Relaxed point defects in MgZn4O5 (P3m1)

Each is one defect in a periodic cell, named by the atoms that it adds and removes. Nearby atoms may have rearranged, and its site needn't be the most stable one. Unless it was free, the lattice is the bulk crystal's, which may come from another functional.

Ag in place of one Zn atom (AgMg18O90Zn71, atomic moments summing to 0.9 μB), relaxed in r2SCAN:
180
Lattice="9.7352 0 0 4.8676 8.4309 0 0 0 25.9006" pbc="T T T"
Mg 3.247 0.003 0.01
Mg 6.489 0.004 0.009
Mg 9.735 0.004 0.009
Mg 4.868 2.816 0.009
Mg 8.111 2.816 0.008
Mg 11.357 2.815 0.004
Mg 6.488 5.625 0.01
Mg 9.734 5.627 0.011
Mg 12.981 5.625 0.009
O 3.245 1.879 0.572
O 6.491 1.879 0.574
O 9.736 1.88 0.572
O 4.868 4.689 0.576
O 8.113 4.69 0.574
O 11.358 4.689 0.572
O 6.491 7.499 0.574
O 9.736 7.499 0.577
O 12.981 7.499 0.574
Zn 3.241 1.872 2.546
Zn 6.487 1.872 2.547
Zn 9.732 1.873 2.546
Zn 4.864 4.683 2.548
Zn 8.109 4.683 2.547
Zn 11.355 4.682 2.546
Zn 6.487 7.493 2.547
Zn 9.732 7.494 2.549
Zn 12.977 7.493 2.547
O 3.242 0.001 3.18
O 6.489 0.001 3.181
O 9.733 0.001 3.179
O 4.865 2.809 3.18
O 8.111 2.81 3.18
O 11.355 2.81 3.18
O 6.488 5.621 3.18
O 9.733 5.62 3.179
O 12.977 5.621 3.18
Mg 0 -0.001 5.153
Mg 3.244 0 5.153
Mg 6.492 0.001 5.154
Mg 1.622 2.809 5.153
Mg 4.868 2.807 5.153
Mg 8.113 2.81 5.153
Mg 6.491 5.621 5.154
Mg 9.735 5.618 5.153
Mg 12.979 5.621 5.153
O 3.244 1.874 5.714
O 6.492 1.874 5.715
O 9.736 1.873 5.716
O 4.868 4.683 5.705
O 8.114 4.683 5.715
O 11.358 4.683 5.714
O 6.49 7.495 5.715
O 9.736 7.494 5.703
O 12.982 7.494 5.714
Zn 3.241 1.87 7.696
Zn 6.489 1.871 7.697
Zn 9.733 1.871 7.698
Zn 4.865 4.68 7.683
Zn 8.111 4.681 7.697
Zn 11.355 4.68 7.695
Zn 6.487 7.492 7.697
Zn 9.733 7.49 7.682
Zn 12.98 7.491 7.696
O 1.621 2.809 8.308
O 4.865 2.81 8.302
O 8.111 2.809 8.308
O 3.246 5.616 8.302
O 6.485 5.616 8.302
O 9.734 5.622 8.302
O 4.866 8.429 8.308
O 8.115 8.426 8.302
O 11.354 8.426 8.3
Zn 0.004 0.006 10.298
Zn 3.255 0 10.287
Zn 1.62 2.806 10.296
Zn 4.87 2.817 10.286
Zn 8.12 2.808 10.297
Zn 3.253 5.616 10.286
Zn 6.489 5.618 10.286
Zn 9.741 5.627 10.287
Zn 11.357 8.429 10.285
O 3.252 1.872 10.886
O 6.486 1.87 10.882
O 9.737 1.873 10.911
O 4.87 4.683 10.911
O 8.117 4.69 10.88
O 11.361 4.686 10.886
O 6.5 7.491 10.881
O 9.739 7.494 10.908
O 12.978 7.49 10.882
Zn 3.249 1.866 12.865
Zn 6.467 1.862 12.861
Zn 9.724 1.865 12.919
Zn 4.863 4.681 12.897
Zn 8.111 4.698 12.859
Zn 11.353 4.688 12.865
Zn 6.503 7.483 12.861
Zn 9.733 7.492 12.892
Zn 12.96 7.479 12.861
O 8.077 2.824 13.436
O 4.863 8.391 13.437
O 3.245 0 13.506
O 1.638 2.818 13.459
O 4.86 2.806 13.513
O 6.489 5.618 13.504
O 9.735 5.619 13.506
O 12.972 5.615 13.512
O 11.355 8.429 13.508
Zn 1.64 2.823 15.444
Zn 8.075 2.837 15.421
Zn 4.869 8.385 15.424
Zn 3.25 0.007 15.487
Zn 6.502 0.011 15.491
Zn 4.859 2.817 15.494
Zn 3.243 5.615 15.493
Zn 6.485 5.62 15.484
Zn 9.742 5.628 15.488
O 9.714 1.861 15.773
O 3.235 1.879 16.125
O 6.486 1.884 16.112
O 4.866 4.686 16.125
O 8.115 4.689 16.093
O 11.355 4.676 16.123
O 6.495 7.495 16.093
O 9.742 7.503 16.112
O 12.982 7.49 16.112
Ag 9.761 1.905 18.013
Zn 3.255 1.869 18.104
Zn 6.484 1.891 18.092
Zn 4.871 4.696 18.113
Zn 8.111 4.725 18.072
Zn 11.356 4.718 18.102
Zn 6.521 7.471 18.073
Zn 9.745 7.515 18.094
Zn 12.984 7.494 18.093
O 3.251 0.005 18.715
O 6.501 0.018 18.713
O 4.858 2.815 18.72
O 6.491 5.619 18.721
O 9.736 5.641 18.714
O 12.976 5.624 18.721
O 1.752 2.9 18.819
O 7.961 2.935 18.795
O 4.897 8.242 18.787
Zn 3.247 0.006 20.702
Zn 6.499 0.011 20.7
Zn 4.874 2.819 20.705
Zn 8.104 2.826 20.741
Zn 6.498 5.632 20.696
Zn 9.734 5.632 20.701
Zn 12.984 5.635 20.703
Zn 4.876 8.428 20.728
Zn 1.632 2.824 20.775
O 3.26 1.874 21.338
O 6.484 1.876 21.338
O 9.736 1.882 21.331
O 4.871 4.693 21.318
O 8.119 4.708 21.341
O 11.358 4.71 21.338
O 6.509 7.498 21.341
O 9.743 7.506 21.316
O 12.976 7.501 21.337
Zn 3.249 1.872 23.314
Zn 6.485 1.875 23.313
Zn 9.728 1.876 23.314
Zn 4.866 4.687 23.299
Zn 8.11 4.696 23.313
Zn 11.355 4.699 23.314
Zn 6.492 7.496 23.312
Zn 9.734 7.498 23.296
Zn 12.976 7.497 23.311
O 3.249 0.002 23.944
O 6.487 0.002 23.943
O 9.734 0.004 23.941
O 4.867 2.818 23.942
O 8.109 2.818 23.941
O 11.357 2.817 23.934
O 3.248 5.624 23.943
O 6.484 5.624 23.945
O 9.734 5.631 23.945

C in place of one O atom (CMg18O89Zn72, charge -2), loosely relaxed in r2SCAN:
180
Lattice="9.7352 0 0 4.8676 8.4309 0 0 0 25.9006" pbc="T T T"
Mg 3.249 0 0.016
Mg 6.487 0 0.016
Mg 1.626 2.814 0.019
Mg 4.868 2.814 0.018
Mg 8.11 2.813 0.019
Mg 3.248 5.621 0.018
Mg 6.489 5.621 0.018
Mg 9.735 5.625 0.015
Mg 4.867 8.429 0.017
O 3.247 1.874 0.596
O 6.49 1.875 0.597
O 9.736 1.875 0.589
O 4.869 4.686 0.605
O 8.114 4.688 0.596
O 11.358 4.688 0.596
O 6.492 7.496 0.595
O 9.736 7.496 0.602
O 12.979 7.496 0.596
Zn 3.243 1.871 2.568
Zn 6.487 1.871 2.569
Zn 9.733 1.871 2.56
Zn 4.866 4.683 2.578
Zn 8.111 4.683 2.568
Zn 11.356 4.683 2.568
Zn 6.488 7.492 2.566
Zn 9.733 7.493 2.574
Zn 12.977 7.492 2.568
O 3.242 0 3.206
O 6.49 0 3.207
O 9.734 0.001 3.203
O 4.866 2.807 3.208
O 8.113 2.809 3.202
O 11.355 2.809 3.202
O 6.491 5.622 3.207
O 9.734 5.618 3.206
O 12.977 5.621 3.208
Mg 0 0.002 5.178
Mg 3.242 0.002 5.181
Mg 6.493 0.001 5.183
Mg 1.621 2.809 5.178
Mg 4.869 2.808 5.185
Mg 8.115 2.809 5.178
Mg 6.493 5.622 5.184
Mg 9.736 5.617 5.181
Mg 12.978 5.622 5.185
O 3.242 1.875 5.73
O 6.495 1.875 5.731
O 9.736 1.874 5.736
O 4.869 4.685 5.719
O 8.115 4.681 5.731
O 11.358 4.68 5.73
O 6.488 7.497 5.731
O 9.735 7.494 5.716
O 12.984 7.497 5.731
Zn 3.232 1.875 7.728
Zn 6.5 1.875 7.729
Zn 9.734 1.871 7.736
Zn 4.867 4.683 7.713
Zn 8.112 4.669 7.729
Zn 11.354 4.67 7.728
Zn 6.478 7.499 7.729
Zn 9.731 7.491 7.708
Zn 12.988 7.5 7.729
O 9.733 0.004 8.336
O 4.867 2.809 8.285
O 8.117 2.806 8.335
O 11.352 2.806 8.333
O 3.244 5.619 8.286
O 6.49 5.619 8.29
O 9.734 5.622 8.293
O 8.113 8.427 8.293
O 11.352 8.426 8.29
Zn 4.873 2.815 10.29
Zn 3.25 5.625 10.292
Zn 6.499 5.627 10.296
Zn 9.738 5.63 10.299
Zn 8.122 8.43 10.3
Zn 11.348 8.426 10.296
Zn 9.739 0.027 10.364
Zn 8.136 2.802 10.364
Zn 11.345 2.804 10.36
O 3.26 1.869 10.855
O 6.483 1.865 10.853
O 4.873 4.688 10.85
O 8.118 4.696 10.864
O 11.36 4.701 10.856
O 6.503 7.494 10.864
O 9.735 7.494 10.896
O 12.97 7.494 10.853
O 9.741 1.879 10.966
Zn 3.255 1.861 12.868
Zn 6.478 1.856 12.864
Zn 4.871 4.688 12.854
Zn 8.114 4.688 12.88
Zn 11.354 4.699 12.869
Zn 6.492 7.497 12.879
Zn 9.722 7.485 12.912
Zn 12.963 7.497 12.864
Zn 9.747 1.887 13.071
O 1.69 2.849 13.408
O 4.87 2.819 13.431
O 8.052 2.832 13.41
O 3.253 5.623 13.433
O 6.486 5.621 13.447
O 4.858 8.376 13.415
O 3.243 -0.001 13.48
O 9.734 5.617 13.481
O 11.345 8.423 13.475
Zn 4.884 2.832 15.426
Zn 3.27 5.628 15.429
Zn 6.494 5.624 15.449
Zn 3.21 0.021 15.496
Zn 6.497 0.005 15.49
Zn 9.709 0.058 15.48
Zn 8.139 2.764 15.477
Zn 11.349 2.8 15.493
Zn 9.737 5.577 15.497
C 9.758 1.898 16.025
O 3.322 1.892 16.076
O 6.435 1.874 16.078
O 4.874 4.688 16.069
O 8.08 4.701 16.08
O 11.413 4.736 16.077
O 6.487 7.46 16.076
O 9.721 7.485 16.067
O 12.955 7.452 16.077
Zn 3.22 1.887 18.041
Zn 6.511 1.881 18.044
Zn 9.73 1.868 17.96
Zn 8.111 4.644 18.047
Zn 11.36 4.65 18.043
Zn 6.458 7.508 18.043
Zn 9.725 7.486 18.043
Zn 13.001 7.504 18.043
Zn 4.868 4.683 18.05
O 3.239 0 18.696
O 4.869 2.809 18.707
O 3.246 5.62 18.708
O 6.492 5.62 18.706
O 9.736 5.613 18.696
O 11.352 8.425 18.695
O 1.645 2.819 18.771
O 8.094 2.809 18.77
O 4.861 8.413 18.768
Zn 0.002 0.005 20.698
Zn 3.242 0.005 20.657
Zn 6.496 0.004 20.66
Zn 1.626 2.813 20.699
Zn 4.871 2.809 20.668
Zn 8.116 2.812 20.699
Zn 6.497 5.625 20.665
Zn 9.737 5.615 20.657
Zn 12.98 5.624 20.669
O 3.256 1.868 21.345
O 6.484 1.867 21.344
O 4.871 4.686 21.324
O 8.116 4.694 21.345
O 11.357 4.696 21.346
O 6.501 7.492 21.343
O 9.736 7.493 21.307
O 12.972 7.492 21.344
O 9.738 1.876 21.359
Zn 3.246 1.87 23.301
Zn 6.485 1.87 23.301
Zn 9.733 1.872 23.309
Zn 4.867 4.683 23.282
Zn 8.111 4.686 23.3
Zn 11.356 4.686 23.302
Zn 6.491 7.491 23.299
Zn 9.732 7.492 23.264
Zn 12.975 7.49 23.299
O 1.624 2.811 23.965
O 4.867 2.815 23.963
O 8.109 2.811 23.965
O 3.249 5.618 23.963
O 6.486 5.618 23.963
O 9.735 5.628 23.96
O 4.866 8.427 23.963
O 8.118 8.427 23.961
O 11.35 8.426 23.96

C in place of one O atom (CMg18O89Zn72, atomic moments summing to 1.4 μB), relaxed in r2SCAN:
180
Lattice="9.7352 0 0 4.8676 8.4309 0 0 0 25.9006" pbc="T T T"
Mg 4.86 2.806 -0.002
Mg 8.105 2.807 0
Mg 11.351 2.807 0
Mg 6.483 5.615 0.002
Mg 9.727 5.617 -0.001
Mg 12.972 5.615 0.003
Mg 8.107 8.428 0.002
Mg 11.348 8.429 0.002
Mg 14.594 8.426 0.003
O 3.239 1.871 0.564
O 6.483 1.872 0.565
O 9.729 1.871 0.563
O 4.861 4.68 0.565
O 8.107 4.681 0.565
O 11.349 4.68 0.565
O 6.484 7.491 0.563
O 9.729 7.49 0.566
O 12.971 7.49 0.564
Zn 3.238 1.869 2.541
Zn 6.482 1.87 2.542
Zn 9.727 1.87 2.54
Zn 4.86 4.679 2.542
Zn 8.106 4.68 2.542
Zn 11.349 4.679 2.542
Zn 6.483 7.489 2.54
Zn 9.728 7.489 2.542
Zn 12.971 7.489 2.54
O 4.861 2.806 3.181
O 8.106 2.807 3.178
O 11.351 2.806 3.177
O 6.484 5.617 3.179
O 9.728 5.617 3.18
O 12.974 5.617 3.176
O 8.106 8.427 3.176
O 11.351 8.428 3.178
O 14.596 8.427 3.174
Mg 0.001 0.001 5.145
Mg 3.246 0.001 5.148
Mg 6.492 0.002 5.15
Mg 1.624 2.811 5.148
Mg 3.246 5.621 5.148
Mg 4.869 2.811 5.153
Mg 8.113 2.812 5.15
Mg 6.492 5.621 5.152
Mg 9.736 5.621 5.152
O 3.246 1.874 5.717
O 6.493 1.875 5.721
O 9.737 1.875 5.714
O 4.869 4.686 5.716
O 8.115 4.685 5.72
O 11.361 4.685 5.716
O 6.492 7.497 5.715
O 9.737 7.497 5.713
O 12.983 7.496 5.714
Zn 3.243 1.871 7.696
Zn 6.491 1.871 7.701
Zn 9.735 1.872 7.692
Zn 4.867 4.683 7.695
Zn 8.113 4.683 7.7
Zn 11.359 4.681 7.695
Zn 6.489 7.495 7.694
Zn 9.734 7.495 7.691
Zn 12.981 7.493 7.693
O 0 0 8.314
O 1.621 2.809 8.314
O 4.866 2.81 8.308
O 8.115 2.809 8.312
O 3.246 5.622 8.312
O 6.489 5.623 8.31
O 9.738 5.623 8.307
O 8.113 8.429 8.315
O 11.359 8.427 8.314
Zn 0.012 0.011 10.297
Zn 3.256 0.005 10.298
Zn 6.507 0.005 10.297
Zn 1.626 2.815 10.297
Zn 4.875 2.816 10.29
Zn 8.127 2.819 10.296
Zn 3.26 5.636 10.295
Zn 6.498 5.637 10.293
Zn 9.753 5.64 10.289
O 3.252 1.879 10.906
O 6.498 1.88 10.896
O 9.743 1.878 10.924
O 4.878 4.689 10.898
O 8.126 4.702 10.883
O 11.37 4.694 10.896
O 6.498 7.506 10.925
O 9.747 7.506 10.92
O 12.995 7.504 10.929
Zn 3.243 1.875 12.886
Zn 6.482 1.877 12.879
Zn 9.725 1.879 12.917
Zn 4.864 4.683 12.877
Zn 8.109 4.722 12.86
Zn 11.357 4.709 12.873
Zn 6.484 7.51 12.911
Zn 9.736 7.511 12.906
Zn 12.991 7.506 12.916
O 3.243 0.011 13.518
O 6.496 0.011 13.513
O 4.863 2.814 13.505
O 8.087 2.849 13.452
O 11.366 2.835 13.491
O 3.249 5.624 13.51
O 6.478 5.628 13.499
O 9.736 5.633 13.505
O 0.004 0.007 13.564
Zn 8.17 2.906 15.438
Zn 3.237 0.017 15.502
Zn 6.526 0.028 15.497
Zn 4.88 2.814 15.486
Zn 11.358 2.897 15.467
Zn 3.262 5.631 15.491
Zn 6.471 5.621 15.481
Zn 9.735 5.664 15.49
Zn 4.905 8.414 15.579
O 3.226 1.91 16.091
O 6.533 1.921 16.073
C 9.719 1.887 16.091
O 4.863 4.679 16.116
O 11.364 4.739 16.123
O 8.103 4.753 16.102
O 6.526 7.458 16.14
O 9.753 7.54 16.106
O 12.988 7.481 16.132
Zn 9.758 1.782 18.123
Zn 3.243 1.871 18.082
Zn 6.511 1.87 18.059
Zn 4.867 4.674 18.1
Zn 8.123 4.663 18.076
Zn 11.346 4.672 18.107
Zn 6.503 7.46 18.123
Zn 9.736 7.495 18.09
Zn 12.981 7.473 18.12
O 3.247 0.002 18.713
O 6.494 0.002 18.707
O 1.612 2.791 18.715
O 4.879 2.79 18.698
O 8.147 2.782 18.703
O 3.24 5.595 18.723
O 6.501 5.583 18.724
O 9.73 5.622 18.711
O 4.876 8.362 18.785
Zn 1.618 2.802 20.702
Zn 4.869 2.803 20.685
Zn 8.122 2.796 20.692
Zn 3.241 5.609 20.703
Zn 6.493 5.603 20.701
Zn 9.729 5.619 20.695
Zn 8.11 8.428 20.697
Zn 11.357 8.428 20.693
Zn 4.869 8.399 20.758
O 3.245 1.871 21.31
O 6.493 1.871 21.306
O 9.737 1.857 21.325
O 4.865 4.672 21.316
O 8.117 4.666 21.314
O 11.348 4.674 21.314
O 6.506 7.471 21.334
O 9.734 7.492 21.31
O 12.962 7.477 21.333
Zn 3.237 1.866 23.295
Zn 6.48 1.867 23.289
Zn 9.723 1.864 23.308
Zn 4.855 4.675 23.299
Zn 8.103 4.675 23.296
Zn 11.344 4.674 23.297
Zn 6.484 7.483 23.313
Zn 9.725 7.487 23.292
Zn 12.96 7.481 23.313
O 4.86 2.802 23.927
O 8.102 2.803 23.93
O 11.35 2.802 23.929
O 6.481 5.608 23.932
O 9.725 5.616 23.928
O 12.968 5.608 23.933
O 8.107 8.427 23.932
O 11.343 8.429 23.931
O 14.591 8.42 23.932

C in place of one O atom (CMg18O89Zn72, charge +2, atomic moments summing to 1.4 μB), loosely relaxed in r2SCAN:
180
Lattice="9.7352 0 0 4.8676 8.4309 0 0 0 25.9006" pbc="T T T"
Mg 4.869 2.792 0.025
Mg 3.247 5.6 0.003
Mg 6.492 5.6 0.001
Mg 9.737 5.6 0.021
Mg 8.114 8.411 0.002
Mg 11.359 8.411 0.003
O 3.24 1.855 0.541
O 6.499 1.856 0.541
O 9.737 1.85 0.53
O 4.87 4.67 0.548
O 8.112 4.659 0.541
O 11.362 4.659 0.542
O 6.487 7.478 0.529
O 9.737 7.479 0.547
O 12.988 7.478 0.53
Zn 3.236 1.873 2.525
Zn 6.492 1.875 2.525
Zn 9.732 1.873 2.512
Zn 4.865 4.688 2.528
Zn 8.107 4.681 2.525
Zn 11.357 4.681 2.526
Zn 6.483 7.497 2.511
Zn 9.732 7.497 2.528
Zn 12.981 7.498 2.513
O 3.24 0 3.15
O 6.491 0.001 3.15
O 9.734 0.003 3.15
O 4.865 2.811 3.147
O 9.732 5.622 3.148
O 8.113 2.811 3.155
O 11.353 2.811 3.155
O 6.489 5.627 3.151
O 12.977 5.627 3.15
Mg 3.24 0.029 5.114
Mg 6.487 0.03 5.114
Mg 9.731 0.034 5.113
Mg 4.863 2.841 5.114
Mg 8.108 2.844 5.121
Mg 11.354 2.844 5.122
Mg 6.484 5.655 5.115
Mg 9.731 5.653 5.114
Mg 12.978 5.655 5.115
O 3.244 1.903 5.696
O 6.485 1.903 5.695
O 9.732 1.906 5.696
O 4.865 4.717 5.699
O 8.107 4.723 5.697
O 11.356 4.723 5.697
O 6.485 7.529 5.701
O 9.732 7.528 5.699
O 12.979 7.529 5.7
Zn 3.244 1.914 7.656
Zn 6.478 1.916 7.656
Zn 9.728 1.928 7.658
Zn 4.862 4.731 7.66
Zn 8.1 4.753 7.659
Zn 11.353 4.751 7.658
Zn 6.478 7.549 7.66
Zn 9.727 7.545 7.66
Zn 12.979 7.548 7.659
O 3.235 0.044 8.321
O 6.487 0.044 8.316
O 9.728 0.056 8.321
O 4.861 2.861 8.307
O 8.098 2.872 8.273
O 11.36 2.87 8.273
O 6.475 5.683 8.322
O 9.727 5.678 8.31
O 12.982 5.68 8.315
Zn 8.073 2.934 10.221
Zn 11.398 2.932 10.221
Zn 3.246 0.082 10.274
Zn 6.49 0.082 10.268
Zn 9.737 0.111 10.272
Zn 4.869 2.897 10.267
Zn 6.466 5.721 10.276
Zn 9.736 5.727 10.267
Zn 13.001 5.713 10.267
O 9.734 2.002 10.827
O 3.243 1.954 10.896
O 6.493 1.952 10.896
O 4.865 4.766 10.946
O 8.102 4.799 10.898
O 11.365 4.797 10.898
O 6.461 7.603 10.982
O 9.736 7.591 10.952
O 13.006 7.598 10.97
Zn 9.736 2.3 12.702
Zn 3.263 1.962 12.852
Zn 6.471 1.96 12.852
Zn 4.865 4.738 12.911
Zn 8.083 4.842 12.856
Zn 11.381 4.841 12.856
Zn 6.641 7.517 12.89
Zn 12.817 7.509 12.873
Zn 9.731 7.6 12.918
O 8.058 2.974 13.431
O 11.414 2.974 13.431
O 4.868 2.875 13.539
O 9.733 5.719 13.517
O 3.24 0.108 13.573
O 6.494 0.105 13.571
O 6.453 5.735 13.575
O 13.013 5.734 13.574
O 9.74 0.653 13.964
C 9.743 1.298 15.113
Zn 1.608 2.697 15.397
Zn 8.133 2.699 15.397
Zn 4.871 2.767 15.511
Zn 3.215 5.515 15.548
Zn 6.523 5.514 15.547
Zn 9.737 5.577 15.494
Zn 8.112 8.396 15.557
Zn 11.366 8.395 15.555
O 3.226 1.848 16.129
O 6.516 1.847 16.129
O 8.16 4.536 16.097
O 11.315 4.534 16.1
O 4.868 4.638 16.143
O 9.739 7.442 16.135
O 6.603 7.344 16.264
O 12.879 7.346 16.261
Zn 4.874 8.167 16.385
Zn 3.261 1.805 18.113
Zn 6.479 1.802 18.113
Zn 4.868 4.597 18.125
Zn 8.138 4.565 18.083
Zn 11.335 4.566 18.086
Zn 9.736 7.416 18.119
Zn 6.65 7.307 18.276
Zn 12.825 7.306 18.276
O 4.87 8.273 18.558
Zn 9.742 1.765 18.676
O 1.638 2.716 18.745
O 4.871 2.732 18.728
O 8.107 2.713 18.738
O 9.736 5.536 18.699
O 3.222 5.454 18.767
O 6.518 5.454 18.765
O 8.155 8.388 18.771
O 11.32 8.385 18.771
Zn 4.874 2.762 20.717
Zn 9.743 5.57 20.696
Zn 1.687 2.774 20.78
Zn 8.056 2.776 20.775
Zn 3.241 5.517 20.763
Zn 6.512 5.52 20.762
Zn 4.873 8.278 20.789
Zn 8.156 8.389 20.765
Zn 11.337 8.387 20.765
O 9.738 1.776 21.17
O 3.271 1.819 21.34
O 6.476 1.818 21.338
O 4.877 4.621 21.332
O 8.146 4.625 21.33
O 11.338 4.625 21.331
O 6.518 7.418 21.285
O 9.745 7.417 21.333
O 12.968 7.414 21.291
Zn 3.261 1.833 23.336
Zn 6.477 1.832 23.334
Zn 9.736 1.824 23.255
Zn 4.869 4.631 23.326
Zn 8.13 4.647 23.327
Zn 11.345 4.646 23.327
Zn 6.507 7.439 23.316
Zn 9.737 7.437 23.326
Zn 12.968 7.437 23.32
O 1.609 2.756 23.888
O 4.87 2.771 23.945
O 8.129 2.757 23.887
O 3.244 5.571 23.916
O 6.496 5.573 23.914
O 9.738 5.578 23.943
O 4.87 8.389 23.864
O 8.116 8.386 23.916
O 11.359 8.386 23.916
Mg 1.619 2.787 25.884
Mg 8.119 2.787 25.884
Mg 4.869 8.412 25.867

C in place of one O atom (CMg18O89Zn72, charge +4), loosely relaxed in r2SCAN:
180
Lattice="9.7352 0 0 4.8676 8.4309 0 0 0 25.9006" pbc="T T T"
Mg 4.868 2.803 0.044
Mg 3.248 5.606 0.015
Mg 6.489 5.606 0.013
Mg 9.736 5.611 0.036
Mg 8.116 8.422 0.016
Mg 11.356 8.423 0.017
O 3.239 1.865 0.525
O 6.499 1.865 0.525
O 9.737 1.852 0.49
O 4.869 4.68 0.538
O 8.111 4.667 0.52
O 11.363 4.667 0.523
O 6.479 7.491 0.492
O 9.737 7.488 0.536
O 12.995 7.491 0.493
Zn 3.235 1.869 2.502
Zn 6.497 1.87 2.501
Zn 9.733 1.862 2.476
Zn 4.867 4.686 2.511
Zn 8.107 4.676 2.497
Zn 11.361 4.676 2.499
Zn 6.477 7.495 2.474
Zn 9.734 7.495 2.511
Zn 12.99 7.496 2.475
O 4.867 2.805 3.106
O 8.12 2.805 3.118
O 11.348 2.805 3.117
O 6.492 5.627 3.115
O 9.734 5.616 3.104
O 12.978 5.628 3.115
O 4.867 8.429 3.119
O 8.103 8.424 3.113
O 11.367 8.425 3.113
Mg 3.242 0.007 5.071
Mg 6.496 0.007 5.071
Mg 9.737 0.01 5.076
Mg 4.869 2.821 5.06
Mg 8.118 2.819 5.075
Mg 11.355 2.819 5.075
Mg 6.492 5.637 5.072
Mg 9.737 5.631 5.057
Mg 12.983 5.638 5.073
O 3.251 1.884 5.649
O 6.489 1.884 5.649
O 9.738 1.882 5.668
O 4.87 4.695 5.654
O 8.116 4.7 5.652
O 11.359 4.7 5.651
O 6.491 7.507 5.676
O 9.738 7.503 5.654
O 12.984 7.508 5.677
Zn 3.254 1.888 7.586
Zn 6.478 1.888 7.586
Zn 9.734 1.887 7.607
Zn 4.866 4.697 7.592
Zn 8.113 4.716 7.589
Zn 11.354 4.717 7.589
Zn 6.491 7.516 7.617
Zn 9.733 7.507 7.593
Zn 12.977 7.517 7.619
O 8.102 2.836 8.239
O 11.367 2.836 8.239
O 3.252 0.021 8.284
O 6.48 0.021 8.284
O 9.735 0.018 8.293
O 4.867 2.83 8.283
O 6.487 5.636 8.281
O 9.735 5.642 8.286
O 12.983 5.637 8.281
Zn 9.741 0.033 10.22
Zn 3.279 0.052 10.211
Zn 6.462 0.053 10.211
Zn 1.683 2.864 10.155
Zn 4.874 2.853 10.219
Zn 8.066 2.863 10.155
Zn 3.269 5.627 10.207
Zn 6.478 5.624 10.207
Zn 9.741 5.668 10.219
O 9.74 1.936 10.814
O 3.25 1.91 10.919
O 6.496 1.91 10.92
O 8.118 4.714 10.924
O 11.361 4.715 10.922
O 6.495 7.525 10.897
O 12.981 7.528 10.896
O 4.871 4.714 10.951
O 9.737 7.527 10.967
Zn 9.736 2.455 12.597
Zn 6.835 7.316 12.729
Zn 12.632 7.316 12.728
Zn 3.277 1.889 12.851
Zn 6.459 1.889 12.851
Zn 4.865 4.684 12.898
Zn 8.094 4.759 12.857
Zn 11.371 4.76 12.855
Zn 9.733 7.534 12.92
O 8.11 2.857 13.544
O 11.366 2.856 13.538
O 3.233 0.039 13.585
O 6.501 0.039 13.585
O 4.869 2.821 13.589
O 6.477 5.647 13.593
O 9.734 5.642 13.556
O 12.99 5.646 13.592
O 9.727 0.276 13.665
C 9.729 0.692 14.748
Zn 1.938 2.997 15.426
Zn 7.795 3.003 15.429
Zn 9.733 5.644 15.548
Zn 4.869 2.796 15.571
Zn 3.26 5.636 15.58
Zn 6.47 5.64 15.581
Zn 8.132 8.418 15.569
Zn 11.343 8.418 15.569
O 3.232 1.854 16.179
O 6.505 1.854 16.179
O 4.865 4.675 16.173
O 8.125 4.696 16.177
O 11.341 4.69 16.176
O 9.738 7.494 16.177
O 6.579 7.457 16.284
O 12.9 7.456 16.277
Zn 4.872 8.214 16.544
Zn 3.249 1.856 18.205
Zn 6.477 1.858 18.206
Zn 4.862 4.651 18.197
Zn 8.135 4.652 18.198
Zn 11.327 4.651 18.2
Zn 9.731 7.478 18.183
Zn 6.631 7.396 18.414
Zn 12.831 7.4 18.41
O 4.865 8.383 18.477
O 3.29 0.015 18.817
O 6.438 0.017 18.817
O 1.64 2.791 18.775
O 4.863 2.788 18.757
O 8.091 2.79 18.768
O 3.233 5.54 18.797
O 6.493 5.536 18.797
O 9.732 5.613 18.76
Zn 9.733 1.836 18.886
Zn 3.293 0.002 20.836
Zn 6.448 0.002 20.836
Zn 1.719 2.841 20.849
Zn 4.869 2.795 20.772
Zn 8.022 2.84 20.847
Zn 3.249 5.56 20.824
Zn 6.489 5.556 20.826
Zn 9.739 5.615 20.777
O 9.737 1.855 21.136
Zn 4.87 8.354 21.135
O 6.525 7.456 21.293
O 12.949 7.458 21.299
O 3.272 1.857 21.376
O 6.467 1.858 21.373
O 4.868 4.651 21.367
O 8.133 4.681 21.362
O 11.343 4.682 21.365
O 9.738 7.459 21.381
Zn 9.734 1.897 23.33
Zn 3.269 1.855 23.389
Zn 6.463 1.856 23.387
Zn 4.864 4.654 23.381
Zn 8.123 4.678 23.378
Zn 11.343 4.678 23.38
Zn 6.536 7.446 23.363
Zn 12.93 7.447 23.366
Zn 9.734 7.463 23.387
O 4.867 8.421 23.781
O 1.617 2.786 23.888
O 8.116 2.787 23.886
O 3.243 5.597 23.926
O 6.489 5.596 23.923
O 8.113 8.413 23.928
O 11.354 8.415 23.929
O 4.866 2.799 23.963
O 9.734 5.602 23.956
Mg 4.868 8.422 25.83
Mg 1.623 2.799 25.893
Mg 8.114 2.799 25.892
